Relaxed crystal structures

Li3As (P63/mmc), relaxed in r2SCAN:
{"group": "P6_3/mmc", "cell": {"a": 4.353, "c": 7.772}, "sites": [["Li", "2b", 0, 0, 0.25], ["Li", "4f", "1/3", "2/3", 0.5848], ["As", "2c", "1/3", "2/3", 0.25]]}

K10O3I4 (I4/mmm), relaxed in r2SCAN:
{"group": "I4/mmm", "cell": {"a": 5.289, "c": 38.64}, "sites": [["K", "4c", 0, 0.5, 0], ["K", "4e", 0, 0, 0.0686], ["K", "4e", 0, 0, 0.2036], ["K", "8g", 0, 0.5, 0.1369], ["O", "2a", 0, 0, 0], ["O", "4e", 0, 0, 0.1375], ["I", "4e", 0, 0, 0.2971], ["I", "4e", 0, 0, 0.4318]]}

K6OI4 (R-3c), relaxed in r2SCAN:
{"group": "R-3c", "cell": {"a": 13.215, "c": 16.863}, "sites": [["O", "6b", 0, 0, 0], ["I", "6a", 0, 0, 0.25], ["I", "18e", 0.3637, 0, 0.25], ["K", "36f", 0.1702, 0.02, 0.0902]]}

Ba6ZrO8 (I4/mmm), relaxed in r2SCAN:
{"group": "I4/mmm", "cell": {"a": 4.085, "c": 35.325}, "sites": [["Zr", "2a", 0, 0, 0], ["O", "4c", 0, 0.5, 0], ["O", "4e", 0, 0, 0.0608], ["Ba", "4e", 0, 0, 0.1358], ["O", "4e", 0, 0, 0.212], ["Ba", "4e", 0, 0, 0.2882], ["O", "4e", 0, 0, 0.3647], ["Ba", "4e", 0, 0, 0.4418]]}
